Relaxed structures from a DFT study of gaseous SeH(NCO); name: hydrido(isocyanato)selenium

They can include metastable forms and fragments. An ion may have rearranged or come apart. Learned potentials proposed many of the starting structures.

The neutral form of SeH(NCO) (1 C, 1 H, 1 N, 1 O and 1 Se atoms, singlet), relaxed in ωB97X-D3(BJ):
5
pbc="F F F"
Se -0.791 0.469 -1.275
H -1.742 1.423 -0.706
O 1.718 -1.351 0.989
C 0.859 -0.649 0.63
N -0.044 0.108 0.362

The cation of SeH(NCO) (1 C, 1 H, 1 N, 1 O and 1 Se atoms, charge +1, doublet), relaxed in ωB97X-D3(BJ):
5
pbc="F F F"
Se -0.715 0.131 -1.33
H -1.534 1.348 -1.157
O 1.517 -1.174 1.397
C 0.776 -0.54 0.812
N -0.044 0.235 0.279

The anion of SeH(NCO) (1 C, 1 H, 1 N, 1 O and 1 Se atoms, charge -1, doublet), relaxed in ωB97X-D3(BJ):
5
pbc="F F F"
Se -0.73 1.481 -0.841
H 0.504 2.237 -0.646
O -0.564 -2.255 0.562
C 0.074 -1.234 0.493
N 0.717 -0.229 0.432
